Relaxed structures: Fm-3m K2Pt(110) on F-43m InAs(110)

2 cells of K2Pt(110) on 3 of InAs(110), with [001] along [1-1-2]; the film is strained by −0.5% and −0.5% in the plane and +0.6% along its normal. The learned potential PET-MAD placed the film on the substrate, for up to three pairs of terminations. DFT then relaxed up to 6 Å on each side of the interface, with the rest of the substrate held and the rest of the film rigid, and the same atoms of each slab alone.

The strained slab of Fm-3m K2Pt(110) alone (36 K and 18 Pt atoms), relaxed in r2SCAN+rVV10:
54
Lattice="4.3047 6.0877 0 -8.6093 6.0877 0 0 0 34.56" pbc="T T F"
K -1.999 9.598 6.607
K 0.253 3.663 6.66
K 2.311 6.545 6.697
K -4.019 6.697 6.719
Pt -0.863 6.616 6.802
Pt -5.168 9.657 6.816
Pt -0.89 2.06 9.264
Pt -5.202 5.107 9.27
K -1.968 5.094 9.365
K -6.281 8.146 9.361
K 0.191 8.162 9.355
K -4.104 11.184 9.37
K 0.174 3.577 11.981
K -4.13 6.62 11.981
Pt -0.901 6.622 11.981
K 2.328 6.622 11.981
Pt -5.205 9.666 11.981
K -1.976 9.666 11.981
Pt -0.901 2.056 14.647
Pt -5.205 5.1 14.647
K -1.976 5.101 14.647
K -6.281 8.144 14.647
K 0.174 8.142 14.647
K -4.13 11.186 14.647
K 0.174 3.577 17.313
K -4.13 6.62 17.313
Pt -0.901 6.622 17.313
K 2.328 6.622 17.313
Pt -5.205 9.666 17.313
K -1.976 9.666 17.313
Pt -0.901 2.056 19.98
Pt -5.205 5.1 19.98
K -1.976 5.101 19.979
K -6.281 8.144 19.979
K 0.174 8.142 19.979
K -4.13 11.186 19.979
K 0.174 3.577 22.645
K -4.13 6.62 22.645
Pt -0.901 6.622 22.646
K 2.328 6.622 22.645
Pt -5.205 9.666 22.646
K -1.976 9.666 22.645
K -1.976 5.098 25.268
K -6.28 8.142 25.268
K 0.174 8.143 25.271
K -4.131 11.187 25.271
Pt -0.904 2.055 25.369
Pt -5.209 5.099 25.369
Pt -0.902 6.616 27.815
Pt -5.207 9.66 27.815
K 0.229 3.649 27.965
K 2.28 6.545 27.964
K -4.075 6.693 27.965
K -2.024 9.589 27.964
